Relaxed structures from a DFT study of these cases:
- a 2-atom Mn cluster on TiN(111), with a full layer of NH in the places of the next N
- a single Mn adatom on TiN(111), with a full layer of NH in the places of the next N
- a 3-atom Mn cluster on TiN(111), with a full layer of NH in the places of the next N
- a 4-atom Mn cluster on TiN(111), with a full layer of NH in the places of the next N
- a 5-atom Mn cluster on TiN(111), with a full layer of NH in the places of the next N
- a 6-atom Mn cluster on TiN(111), with a full layer of NH in the places of the next N

They can include metastable forms and reference structures, such as a clean host or a free molecule. Learned potentials proposed many of the starting structures, and made any amorphous part.

A slab (H12Mn5N48O12Ti48, net moment 4.9 μB), relaxed in PBEsol with the first 48 atoms held:
125
Lattice="10.3475 0 0 -5.1737 8.9612 0 0 0 28.9" pbc="T T F"
O 1.725 0 2
O 6.898 0 2
O -0.862 1.494 2
O 4.311 1.494 2
O 1.725 2.987 2
O 6.898 2.987 2
O -0.862 4.481 2
O 4.311 4.481 2
O -3.449 5.974 2
O 1.725 5.974 2
O -0.862 7.468 2
O 4.311 7.468 2
Ti 3.449 0 2.95
Ti 8.623 0 2.95
Ti 0.862 1.494 2.95
Ti 6.036 1.494 2.95
Ti -1.725 2.987 2.95
Ti 3.449 2.987 2.95
Ti 0.862 4.481 2.95
Ti 6.036 4.481 2.95
Ti -1.725 5.974 2.95
Ti 3.449 5.974 2.95
Ti -4.312 7.468 2.95
Ti 0.862 7.468 2.95
N 0 0 4.17
N 5.174 0 4.17
N 2.587 1.494 4.17
N 7.761 1.494 4.17
N 0 2.987 4.17
N 5.174 2.987 4.17
N -2.587 4.481 4.17
N 2.587 4.481 4.17
N 0 5.974 4.17
N 5.174 5.974 4.17
N -2.587 7.468 4.17
N 2.587 7.468 4.17
Ti 1.725 0 5.389
Ti 6.898 0 5.389
Ti -0.862 1.494 5.389
Ti 4.311 1.494 5.389
Ti 1.725 2.987 5.389
Ti 6.898 2.987 5.389
Ti -0.862 4.481 5.389
Ti 4.311 4.481 5.389
Ti -3.449 5.974 5.389
Ti 1.725 5.974 5.389
Ti -0.862 7.468 5.389
Ti 4.311 7.468 5.389
N 3.444 0.008 6.587
N 0.852 1.498 6.603
N 6.038 1.498 6.597
N 3.45 2.999 6.603
N 8.617 2.976 6.611
N 0.867 4.474 6.599
N 6.034 4.477 6.605
N -1.724 5.968 6.6
N 3.462 5.974 6.612
N 0.869 7.464 6.6
N 6.031 7.468 6.598
N 3.453 8.96 6.605
Ti 5.157 0.017 7.785
Ti 2.58 1.505 7.798
Ti 7.745 1.463 7.847
Ti -0.01 2.998 7.829
Ti 5.175 2.976 7.816
Ti 2.585 4.493 7.831
Ti 7.75 4.46 7.825
Ti 0.014 5.949 7.795
Ti -2.594 7.491 7.786
Ti 2.612 7.465 7.829
Ti -5.167 8.955 7.816
Ti 5.206 5.972 7.85
N 1.71 0.02 9.013
N 4.301 1.518 9.013
N 1.708 3.018 9.025
N 6.889 2.956 9.034
N -0.877 4.453 9.008
N -3.44 5.966 9.002
N 1.757 5.969 9.012
N -0.863 7.466 8.971
N 4.342 7.456 9.041
N 1.729 8.952 8.997
N 9.455 1.474 9.05
N 4.342 4.501 9.057
Ti -1.734 5.991 10.068
Ti 0.854 7.487 10.061
Ti 3.43 0.043 10.152
Ti 0.862 1.517 10.207
Ti 6.008 1.474 10.24
Ti 3.429 3.003 10.212
Ti -4.279 7.484 10.238
Ti 8.575 2.951 10.261
Ti 6.077 4.39 10.288
Ti 0.844 4.505 10.258
Ti 3.496 6.002 10.289
Ti 3.513 8.879 10.291
N 0.069 0.028 11.331
N 2.578 1.51 11.311
N 5.12 2.945 11.331
N -0.032 3.019 11.449
N -2.556 7.52 11.405
N -0.06 8.953 11.402
N 7.714 1.313 11.46
N 2.568 4.517 11.454
N 5.373 5.926 11.475
N -0.052 6.064 11.479
H -0.57 6.991 11.594
N 7.565 3.99 11.894
N 3.116 7.402 11.929
Mn -0.986 4.572 12.143
Mn 1.709 6.138 12.14
Mn 1.685 8.611 12.145
Mn -3.103 5.833 12.164
H 4.613 0.104 12.307
H 2.603 1.464 12.337
H 8.079 1.75 12.319
H 0.325 2.555 12.3
H 2.76 3.96 12.303
H 4.808 5.838 12.332
H -2.428 8.04 12.294
H 0.137 0.014 12.354
H 5.096 2.882 12.354
H 7.115 3.341 12.564
H 3.902 7.473 12.6
Mn -0.429 6.26 13.659

A slab (H12Mn6N48O12Ti48, net moment 0.5 μB), relaxed in r2SCAN+rVV10 with the first 48 atoms held:
126
Lattice="10.3475 0 0 -5.1737 8.9612 0 0 0 28.9" pbc="T T F"
O 1.725 0 2
O 6.898 0 2
O -0.862 1.494 2
O 4.311 1.494 2
O 1.725 2.987 2
O 6.898 2.987 2
O -0.862 4.481 2
O 4.311 4.481 2
O -3.449 5.974 2
O 1.725 5.974 2
O -0.862 7.468 2
O 4.311 7.468 2
Ti 3.449 0 2.95
Ti 8.623 0 2.95
Ti 0.862 1.494 2.95
Ti 6.036 1.494 2.95
Ti -1.725 2.987 2.95
Ti 3.449 2.987 2.95
Ti 0.862 4.481 2.95
Ti 6.036 4.481 2.95
Ti -1.725 5.974 2.95
Ti 3.449 5.974 2.95
Ti -4.312 7.468 2.95
Ti 0.862 7.468 2.95
N 0 0 4.17
N 5.174 0 4.17
N 2.587 1.494 4.17
N 7.761 1.494 4.17
N 0 2.987 4.17
N 5.174 2.987 4.17
N -2.587 4.481 4.17
N 2.587 4.481 4.17
N 0 5.974 4.17
N 5.174 5.974 4.17
N -2.587 7.468 4.17
N 2.587 7.468 4.17
Ti 1.725 0 5.389
Ti 6.898 0 5.389
Ti -0.862 1.494 5.389
Ti 4.311 1.494 5.389
Ti 1.725 2.987 5.389
Ti 6.898 2.987 5.389
Ti -0.862 4.481 5.389
Ti 4.311 4.481 5.389
Ti -3.449 5.974 5.389
Ti 1.725 5.974 5.389
Ti -0.862 7.468 5.389
Ti 4.311 7.468 5.389
N 3.451 0.004 6.616
N 0.86 1.497 6.621
N 6.04 1.492 6.614
N 3.453 2.988 6.616
N 8.619 2.989 6.617
N 0.859 4.481 6.622
N 6.041 4.484 6.612
N -1.725 5.983 6.62
N 3.453 5.973 6.615
N -4.31 7.473 6.618
N 0.862 7.466 6.618
N 3.449 8.956 6.617
Ti 5.18 0.007 7.845
Ti 2.592 1.491 7.847
Ti 7.77 1.478 7.849
Ti 5.19 2.989 7.834
Ti 2.591 4.488 7.847
Ti 5.182 5.969 7.842
Ti -0.002 0.005 7.865
Ti -0.027 2.994 7.865
Ti -2.58 4.5 7.852
Ti -0.001 5.974 7.866
Ti 2.579 7.444 7.855
Ti -2.596 7.496 7.86
N 4.317 1.488 9.049
N 1.704 2.991 9.05
N 4.318 4.49 9.048
N 1.724 8.955 9.049
N 1.733 0.002 9.075
N 9.48 1.492 9.069
N 6.916 2.987 9.053
N -0.867 4.487 9.072
N -3.45 5.983 9.051
N 1.733 5.978 9.075
N -0.865 7.47 9.058
N 4.309 7.47 9.054
Ti 8.597 0.014 10.237
Ti 0.877 1.486 10.222
Ti 6.009 1.494 10.249
Ti 3.477 2.991 10.198
Ti 0.876 4.498 10.224
Ti -1.75 5.967 10.238
Ti 8.59 2.987 10.252
Ti 6.01 4.485 10.251
Ti 3.488 5.989 10.291
Ti 6.048 7.441 10.251
Ti 0.872 7.5 10.251
Ti -1.69 8.955 10.296
N 5.189 0.001 11.392
N 2.59 1.501 11.427
N 5.17 2.988 11.364
N 2.59 4.483 11.432
N 5.19 5.974 11.391
N 7.794 1.488 11.472
N 0.053 2.99 11.471
N -2.556 4.481 11.479
N 2.562 7.444 11.483
N -2.619 7.5 11.485
N 5.13 8.946 11.52
N -0.038 5.981 11.551
H 0.859 2.998 12.114
H -0.361 6.73 12.173
H 4.82 8.218 12.173
H 7.148 1.563 12.263
H 2.956 1.94 12.279
H 2.951 4.033 12.281
H 7.132 4.419 12.261
H -2.489 6.931 12.326
H 2.687 8.03 12.313
H 5.184 0.043 12.41
H 5.146 2.986 12.383
H 5.184 5.932 12.409
Mn 1.75 0.1 12.737
Mn -0.881 1.598 12.749
Mn -0.909 4.359 12.737
Mn 1.787 5.911 12.722
Mn 0.887 1.822 14.658
Mn 0.694 4.583 14.801

A slab (H12Mn6N48O12Ti48), relaxed in r2SCAN+rVV10 with the first 48 atoms held:
126
Lattice="10.3475 0 0 -5.1737 8.9612 0 0 0 28.9" pbc="T T F"
O 1.725 0 2
O 6.898 0 2
O -0.862 1.494 2
O 4.311 1.494 2
O 1.725 2.987 2
O 6.898 2.987 2
O -0.862 4.481 2
O 4.311 4.481 2
O -3.449 5.974 2
O 1.725 5.974 2
O -0.862 7.468 2
O 4.311 7.468 2
Ti 3.449 0 2.95
Ti 8.623 0 2.95
Ti 0.862 1.494 2.95
Ti 6.036 1.494 2.95
Ti -1.725 2.987 2.95
Ti 3.449 2.987 2.95
Ti 0.862 4.481 2.95
Ti 6.036 4.481 2.95
Ti -1.725 5.974 2.95
Ti 3.449 5.974 2.95
Ti -4.312 7.468 2.95
Ti 0.862 7.468 2.95
N 0 0 4.17
N 5.174 0 4.17
N 2.587 1.494 4.17
N 7.761 1.494 4.17
N 0 2.987 4.17
N 5.174 2.987 4.17
N -2.587 4.481 4.17
N 2.587 4.481 4.17
N 0 5.974 4.17
N 5.174 5.974 4.17
N -2.587 7.468 4.17
N 2.587 7.468 4.17
Ti 1.725 0 5.389
Ti 6.898 0 5.389
Ti -0.862 1.494 5.389
Ti 4.311 1.494 5.389
Ti 1.725 2.987 5.389
Ti 6.898 2.987 5.389
Ti -0.862 4.481 5.389
Ti 4.311 4.481 5.389
Ti -3.449 5.974 5.389
Ti 1.725 5.974 5.389
Ti -0.862 7.468 5.389
Ti 4.311 7.468 5.389
N 3.45 0.002 6.611
N 8.618 0.003 6.617
N 0.86 1.489 6.613
N 6.031 1.502 6.614
N -1.723 2.989 6.611
N 3.445 2.987 6.617
N 0.864 4.477 6.617
N 6.04 4.485 6.617
N -1.715 5.974 6.614
N 3.449 5.974 6.623
N -4.307 7.465 6.617
N 0.864 7.473 6.617
Ti 5.168 0.021 7.841
Ti 2.573 1.48 7.845
Ti 7.748 1.511 7.843
Ti -0.005 2.969 7.845
Ti 5.162 3.009 7.847
Ti -2.566 4.485 7.841
Ti 0.023 5.974 7.846
Ti -2.564 7.465 7.842
Ti 5.165 8.946 7.845
Ti 2.585 4.478 7.866
Ti 5.181 5.978 7.865
Ti 2.585 7.476 7.864
N 1.723 0.001 9.054
N 6.894 0.009 9.055
N -0.861 1.493 9.054
N 4.309 1.498 9.053
N 1.72 2.979 9.06
N 6.9 2.99 9.051
N -0.857 4.481 9.054
N 4.309 4.487 9.072
N -3.44 5.976 9.054
N 1.732 5.976 9.074
N -0.861 7.471 9.051
N 4.308 7.463 9.072
Ti 8.646 0.052 10.236
Ti 6.067 4.441 10.239
Ti 3.448 5.97 10.213
Ti -4.279 7.516 10.236
Ti 0.81 7.476 10.239
Ti 3.451 0.005 10.279
Ti 0.88 1.524 10.278
Ti 6.054 1.469 10.267
Ti -1.722 2.991 10.28
Ti 3.467 2.951 10.253
Ti 0.822 4.479 10.254
Ti -1.754 5.976 10.267
N 5.179 0.008 11.379
N 2.58 1.497 11.383
N 7.753 1.493 11.378
N 0.007 2.984 11.384
N -2.584 4.489 11.378
N -2.585 7.46 11.379
N 5.148 3.033 11.487
N 2.587 4.473 11.495
N 0.045 5.976 11.483
N 5.209 5.969 11.497
N 2.566 7.496 11.498
N 5.141 8.902 11.503
H 6.093 6.025 12.021
H 2.159 8.273 12.036
H 2.178 3.751 12.1
H 0.291 0.514 12.287
H 5.47 2.453 12.267
H -0.606 5.97 12.273
H 2.663 1.454 12.397
H 7.84 1.527 12.392
H -0.072 3.032 12.397
H 7.756 4.393 12.391
H -2.583 7.561 12.392
H -0.07 8.917 12.393
Mn 1.737 6.036 12.742
Mn 4.27 7.406 12.702
Mn 4.37 4.527 12.75
Mn 2.667 4.755 14.853
Mn 3.063 7.334 15.039
Mn 5.109 5.753 15.121

A slab (H12Mn6N48O12Ti48, net moment 0.9 μB), relaxed in r2SCAN+rVV10 with the first 48 atoms held:
126
Lattice="10.3475 0 0 -5.1737 8.9612 0 0 0 28.9" pbc="T T F"
O 1.725 0 2
O 6.898 0 2
O -0.862 1.494 2
O 4.311 1.494 2
O 1.725 2.987 2
O 6.898 2.987 2
O -0.862 4.481 2
O 4.311 4.481 2
O -3.449 5.974 2
O 1.725 5.974 2
O -0.862 7.468 2
O 4.311 7.468 2
Ti 3.449 0 2.95
Ti 8.623 0 2.95
Ti 0.862 1.494 2.95
Ti 6.036 1.494 2.95
Ti -1.725 2.987 2.95
Ti 3.449 2.987 2.95
Ti 0.862 4.481 2.95
Ti 6.036 4.481 2.95
Ti -1.725 5.974 2.95
Ti 3.449 5.974 2.95
Ti -4.312 7.468 2.95
Ti 0.862 7.468 2.95
N 0 0 4.17
N 5.174 0 4.17
N 2.587 1.494 4.17
N 7.761 1.494 4.17
N 0 2.987 4.17
N 5.174 2.987 4.17
N -2.587 4.481 4.17
N 2.587 4.481 4.17
N 0 5.974 4.17
N 5.174 5.974 4.17
N -2.587 7.468 4.17
N 2.587 7.468 4.17
Ti 1.725 0 5.389
Ti 6.898 0 5.389
Ti -0.862 1.494 5.389
Ti 4.311 1.494 5.389
Ti 1.725 2.987 5.389
Ti 6.898 2.987 5.389
Ti -0.862 4.481 5.389
Ti 4.311 4.481 5.389
Ti -3.449 5.974 5.389
Ti 1.725 5.974 5.389
Ti -0.862 7.468 5.389
Ti 4.311 7.468 5.389
N 3.448 0.007 6.617
N 0.862 1.492 6.615
N 6.036 1.495 6.615
N 3.445 2.994 6.617
N 8.623 2.98 6.615
N 0.855 4.48 6.62
N 6.042 4.479 6.611
N -1.724 5.974 6.617
N 3.451 5.975 6.617
N -4.303 7.467 6.614
N 0.86 7.473 6.621
N 3.453 8.957 6.615
Ti 7.758 1.474 7.844
Ti 5.173 3 7.839
Ti 7.765 4.463 7.846
Ti 5.196 5.971 7.832
Ti -2.57 7.471 7.847
Ti 5.165 0.015 7.867
Ti 2.573 1.516 7.851
Ti -0.002 2.967 7.856
Ti 2.569 4.491 7.859
Ti -0.005 5.989 7.856
Ti 2.588 7.47 7.856
Ti -5.16 8.948 7.852
N 4.306 1.495 9.05
N 4.31 4.473 9.048
N 1.719 0.007 9.053
N 9.481 1.489 9.055
N 1.724 2.983 9.074
N 6.902 2.985 9.05
N -0.854 4.479 9.054
N -3.444 5.974 9.053
N 1.715 5.988 9.059
N -0.858 7.475 9.078
N 4.318 7.475 9.053
N 1.723 8.953 9.073
Ti 6.059 1.541 10.227
Ti 3.484 2.939 10.25
Ti -1.735 3.007 10.236
Ti 0.853 4.483 10.216
Ti 3.48 5.975 10.187
Ti 0.864 7.465 10.221
Ti -1.773 8.959 10.222
Ti 8.652 0.054 10.257
Ti 0.839 1.478 10.285
Ti 6.037 4.484 10.277
Ti -1.762 5.965 10.256
Ti 6.01 7.469 10.262
N 5.17 2.988 11.39
N -2.573 4.468 11.383
N 5.169 5.972 11.375
N 5.169 8.94 11.397
N 5.135 0.04 11.499
N 7.713 1.428 11.514
N 2.552 1.529 11.502
N 0.016 3.006 11.452
N 2.64 4.506 11.514
N 0.007 5.953 11.498
N 2.622 7.425 11.539
N -2.541 7.465 11.497
H 4.833 0.866 12.033
H 3.529 4.465 12.028
H 3.522 7.503 12.03
H -0.428 5.337 12.198
H 2.699 0.955 12.337
H 7.928 2.014 12.323
H -0.546 3.045 12.307
H -3.207 7.409 12.272
H 0.022 0.081 12.41
H 5.261 3.013 12.404
H 7.681 4.529 12.396
H 5.193 5.954 12.394
Mn 1.708 3.067 12.683
Mn -0.847 7.547 12.723
Mn 1.666 8.836 12.733
Mn 1.773 5.948 12.761
Mn 0.645 6.876 14.773
Mn 1.223 4.264 15.06

A slab (H12Mn6N48O12Ti48, net moment 0.3 μB), relaxed in r2SCAN+rVV10 with the first 48 atoms held:
126
Lattice="10.3475 0 0 -5.1737 8.9612 0 0 0 28.9" pbc="T T F"
O 1.725 0 2
O 6.898 0 2
O -0.862 1.494 2
O 4.311 1.494 2
O 1.725 2.987 2
O 6.898 2.987 2
O -0.862 4.481 2
O 4.311 4.481 2
O -3.449 5.974 2
O 1.725 5.974 2
O -0.862 7.468 2
O 4.311 7.468 2
Ti 3.449 0 2.95
Ti 8.623 0 2.95
Ti 0.862 1.494 2.95
Ti 6.036 1.494 2.95
Ti -1.725 2.987 2.95
Ti 3.449 2.987 2.95
Ti 0.862 4.481 2.95
Ti 6.036 4.481 2.95
Ti -1.725 5.974 2.95
Ti 3.449 5.974 2.95
Ti -4.312 7.468 2.95
Ti 0.862 7.468 2.95
N 0 0 4.17
N 5.174 0 4.17
N 2.587 1.494 4.17
N 7.761 1.494 4.17
N 0 2.987 4.17
N 5.174 2.987 4.17
N -2.587 4.481 4.17
N 2.587 4.481 4.17
N 0 5.974 4.17
N 5.174 5.974 4.17
N -2.587 7.468 4.17
N 2.587 7.468 4.17
Ti 1.725 0 5.389
Ti 6.898 0 5.389
Ti -0.862 1.494 5.389
Ti 4.311 1.494 5.389
Ti 1.725 2.987 5.389
Ti 6.898 2.987 5.389
Ti -0.862 4.481 5.389
Ti 4.311 4.481 5.389
Ti -3.449 5.974 5.389
Ti 1.725 5.974 5.389
Ti -0.862 7.468 5.389
Ti 4.311 7.468 5.389
N 3.45 0.004 6.613
N 0.862 1.496 6.61
N 6.032 1.495 6.614
N 3.449 2.994 6.611
N 8.62 2.982 6.614
N 0.859 4.477 6.617
N 6.038 4.481 6.61
N -1.726 5.97 6.617
N 3.452 5.977 6.613
N -4.305 7.471 6.611
N 0.862 7.467 6.619
N 3.452 8.959 6.614
Ti 0.015 0.001 7.841
Ti 2.585 1.51 7.83
Ti 7.75 1.476 7.843
Ti -0.016 2.974 7.847
Ti 5.167 3 7.841
Ti 2.585 4.493 7.843
Ti 7.757 4.46 7.847
Ti 5.189 5.98 7.829
Ti -2.574 7.473 7.843
Ti 5.173 0.009 7.857
Ti -0.007 5.961 7.858
Ti 2.595 7.471 7.856
N 1.724 0.005 9.05
N 1.721 2.995 9.048
N 4.316 4.483 9.049
N -3.44 5.975 9.048
N 4.307 1.497 9.056
N 9.477 1.492 9.051
N 6.901 2.979 9.05
N -0.87 4.467 9.066
N 1.724 5.979 9.059
N -0.858 7.47 9.06
N 4.317 7.466 9.055
N 1.723 8.959 9.071
Ti 3.394 0.004 10.246
Ti 8.653 0.036 10.239
Ti 0.871 1.486 10.242
Ti 6.051 1.54 10.237
Ti 6.025 4.485 10.241
Ti 3.481 5.927 10.243
Ti 0.848 7.442 10.2
Ti 3.462 2.96 10.261
Ti 8.616 2.974 10.264
Ti 0.884 4.473 10.258
Ti -1.741 5.989 10.258
Ti 6.007 7.465 10.26
N 2.582 1.505 11.378
N 5.169 2.989 11.375
N 0.015 5.999 11.4
N 5.186 5.976 11.378
N -5.17 8.958 11.375
N 5.137 0.011 11.541
N 7.731 1.443 11.492
N -0.019 3.011 11.466
N -2.557 4.476 11.466
N 2.57 4.522 11.465
N 2.616 7.441 11.539
N -2.542 7.473 11.466
H 4.716 0.79 12.061
H 3.506 7.455 12.051
H 8.038 1.981 12.307
H 0.297 2.52 12.304
H 2.851 3.985 12.287
H 7.207 4.504 12.304
H -3.153 7.448 12.284
H 0.006 0.058 12.391
H 2.525 1.445 12.392
H 5.222 3.022 12.391
H 5.161 5.893 12.392
Mn -0.792 4.603 12.571
Mn 1.644 6.017 12.733
Mn -0.789 7.416 12.732
Mn 1.706 8.921 12.685
H -0.957 4.307 14.298
Mn -0.084 5.8 14.866
Mn 1.175 8.058 15.037

A slab (H12Mn6N48O12Ti48, net moment 0.9 μB), relaxed in RPBE with the first 48 atoms held:
126
Lattice="10.3475 0 0 -5.1737 8.9612 0 0 0 28.9" pbc="T T F"
O 1.725 0 2
O 6.898 0 2
O -0.862 1.494 2
O 4.311 1.494 2
O 1.725 2.987 2
O 6.898 2.987 2
O -0.862 4.481 2
O 4.311 4.481 2
O -3.449 5.974 2
O 1.725 5.974 2
O -0.862 7.468 2
O 4.311 7.468 2
Ti 3.449 0 2.95
Ti 8.623 0 2.95
Ti 0.862 1.494 2.95
Ti 6.036 1.494 2.95
Ti -1.725 2.987 2.95
Ti 3.449 2.987 2.95
Ti 0.862 4.481 2.95
Ti 6.036 4.481 2.95
Ti -1.725 5.974 2.95
Ti 3.449 5.974 2.95
Ti -4.312 7.468 2.95
Ti 0.862 7.468 2.95
N 0 0 4.17
N 5.174 0 4.17
N 2.587 1.494 4.17
N 7.761 1.494 4.17
N 0 2.987 4.17
N 5.174 2.987 4.17
N -2.587 4.481 4.17
N 2.587 4.481 4.17
N 0 5.974 4.17
N 5.174 5.974 4.17
N -2.587 7.468 4.17
N 2.587 7.468 4.17
Ti 1.725 0 5.389
Ti 6.898 0 5.389
Ti -0.862 1.494 5.389
Ti 4.311 1.494 5.389
Ti 1.725 2.987 5.389
Ti 6.898 2.987 5.389
Ti -0.862 4.481 5.389
Ti 4.311 4.481 5.389
Ti -3.449 5.974 5.389
Ti 1.725 5.974 5.389
Ti -0.862 7.468 5.389
Ti 4.311 7.468 5.389
N 3.449 0.006 6.65
N 0.862 1.491 6.645
N 6.035 1.493 6.646
N 3.446 2.991 6.647
N 8.624 2.979 6.646
N 6.04 4.479 6.64
N -1.724 5.974 6.649
N 3.451 5.975 6.648
N -4.304 7.468 6.644
N 3.453 8.957 6.646
N 0.856 4.48 6.653
N 0.86 7.472 6.653
Ti 5.165 0.013 7.919
Ti 2.574 1.514 7.904
Ti 7.757 1.473 7.894
Ti -0.003 2.964 7.905
Ti 5.173 2.999 7.889
Ti 2.571 4.487 7.908
Ti 7.764 4.463 7.893
Ti -0.005 5.986 7.906
Ti 5.198 5.972 7.88
Ti -2.571 7.471 7.899
Ti 2.587 7.469 7.907
Ti -5.16 8.947 7.904
N 1.721 0.008 9.127
N 4.306 1.494 9.126
N 9.481 1.486 9.127
N 1.721 2.982 9.146
N 6.903 2.982 9.12
N -0.856 4.478 9.124
N 4.308 4.474 9.117
N -3.441 5.973 9.122
N 1.714 5.986 9.133
N 4.316 7.473 9.125
N 1.723 8.951 9.147
N -0.858 7.476 9.154
Ti 6.06 1.538 10.321
Ti 3.479 2.937 10.348
Ti -1.735 3.004 10.324
Ti 0.856 4.479 10.311
Ti 3.48 5.973 10.281
Ti 0.864 7.465 10.322
Ti 6.012 7.468 10.349
Ti -1.776 8.957 10.325
Ti 8.65 0.054 10.353
Ti 0.841 1.479 10.383
Ti 6.036 4.482 10.357
Ti -1.764 5.966 10.351
N 5.172 2.99 11.501
N -2.578 4.463 11.492
N 5.179 5.971 11.483
N 5.17 8.935 11.511
N 5.128 0.052 11.645
N 7.71 1.42 11.647
N 2.55 1.535 11.64
N 0.01 3.003 11.58
N 0.002 5.936 11.614
N -2.537 7.462 11.637
N 2.653 4.514 11.654
N 2.639 7.415 11.685
H 3.563 4.471 12.142
H 3.564 7.497 12.141
H 4.827 0.903 12.15
H -0.433 5.307 12.307
H -0.555 3.03 12.441
H -3.214 7.407 12.41
H 0.026 0.085 12.527
H 2.693 0.958 12.48
H 7.92 2.014 12.457
H 5.271 3.017 12.519
H 7.673 4.523 12.508
H 5.206 5.949 12.506
Mn 1.702 3.109 12.797
Mn -0.801 7.54 12.828
Mn 1.649 8.789 12.845
Mn 1.753 5.961 12.879
Mn 0.599 6.787 14.841
Mn 1.368 4.237 15.141

A slab (H12Mn6N48O12Ti48, net moment 2.2 μB), relaxed in PBEsol with the first 48 atoms held:
126
Lattice="10.3475 0 0 -5.1737 8.9612 0 0 0 28.9" pbc="T T F"
O 1.725 0 2
O 6.898 0 2
O -0.862 1.494 2
O 4.311 1.494 2
O 1.725 2.987 2
O 6.898 2.987 2
O -0.862 4.481 2
O 4.311 4.481 2
O -3.449 5.974 2
O 1.725 5.974 2
O -0.862 7.468 2
O 4.311 7.468 2
Ti 3.449 0 2.95
Ti 8.623 0 2.95
Ti 0.862 1.494 2.95
Ti 6.036 1.494 2.95
Ti -1.725 2.987 2.95
Ti 3.449 2.987 2.95
Ti 0.862 4.481 2.95
Ti 6.036 4.481 2.95
Ti -1.725 5.974 2.95
Ti 3.449 5.974 2.95
Ti -4.312 7.468 2.95
Ti 0.862 7.468 2.95
N 0 0 4.17
N 5.174 0 4.17
N 2.587 1.494 4.17
N 7.761 1.494 4.17
N 0 2.987 4.17
N 5.174 2.987 4.17
N -2.587 4.481 4.17
N 2.587 4.481 4.17
N 0 5.974 4.17
N 5.174 5.974 4.17
N -2.587 7.468 4.17
N 2.587 7.468 4.17
Ti 1.725 0 5.389
Ti 6.898 0 5.389
Ti -0.862 1.494 5.389
Ti 4.311 1.494 5.389
Ti 1.725 2.987 5.389
Ti 6.898 2.987 5.389
Ti -0.862 4.481 5.389
Ti 4.311 4.481 5.389
Ti -3.449 5.974 5.389
Ti 1.725 5.974 5.389
Ti -0.862 7.468 5.389
Ti 4.311 7.468 5.389
N 3.448 0.019 6.607
N 0.866 1.492 6.601
N 6.035 1.496 6.604
N 3.451 2.996 6.605
N 8.615 2.97 6.601
N 0.859 4.476 6.598
N 6.036 4.479 6.599
N -1.731 5.977 6.592
N 3.456 5.974 6.603
N -4.305 7.472 6.603
N 0.864 7.472 6.603
N 3.453 8.952 6.605
Ti 0.011 0.008 7.809
Ti 5.166 0.022 7.822
Ti 2.574 1.531 7.845
Ti -0.009 2.965 7.8
Ti 5.18 2.991 7.815
Ti 2.585 4.494 7.842
Ti 7.761 4.472 7.79
Ti -0.021 5.967 7.781
Ti 5.192 5.975 7.817
Ti -2.569 7.486 7.824
Ti 2.608 7.458 7.834
Ti 7.746 1.448 7.851
N 1.746 0.031 9.034
N 4.299 1.542 9.04
N 9.476 1.455 9.032
N 1.716 3 9.014
N 6.896 2.961 9.026
N -0.897 4.453 8.996
N 4.325 4.498 9.029
N -3.422 5.982 9.006
N 1.722 5.967 8.993
N -0.871 7.496 9.01
N 4.349 7.46 9.04
N 1.715 8.935 9.028
Ti 0.789 4.471 10.091
Ti 0.839 7.412 10.053
Ti 0.832 1.502 10.239
Ti 8.605 2.963 10.192
Ti 6.073 4.491 10.217
Ti -1.755 5.966 10.185
Ti -4.271 7.498 10.219
Ti 3.458 0.082 10.253
Ti 6.005 1.489 10.263
Ti 3.495 3.058 10.258
Ti 3.505 5.972 10.267
Ti 3.48 8.916 10.263
N 0.052 0.005 11.343
N 5.229 3.036 11.321
N -2.562 4.459 11.321
N 5.292 6.003 11.308
N -0.036 2.984 11.418
N 7.698 1.357 11.478
N 2.514 1.649 11.469
N -0.063 5.85 11.478
N -2.464 7.491 11.466
N 2.94 7.418 11.733
N 4.972 0.396 11.784
N 3.063 4.6 11.872
H -0.584 5.127 12.014
Mn 1.71 5.969 12.127
Mn 1.711 3.342 12.183
Mn -0.605 7.542 12.157
Mn 1.56 8.664 12.163
H 2.636 1.123 12.348
H -0.544 2.999 12.322
H 5.274 3.025 12.346
H 7.673 4.51 12.339
H 5.285 5.992 12.335
H -3.055 7.404 12.308
H 0.041 0.08 12.366
H 7.919 1.838 12.363
H 3.728 7.454 12.403
H 4.621 1.098 12.461
H 3.914 4.553 12.457
Mn 0.785 6.974 14.035
Mn 1.714 4.665 14.155
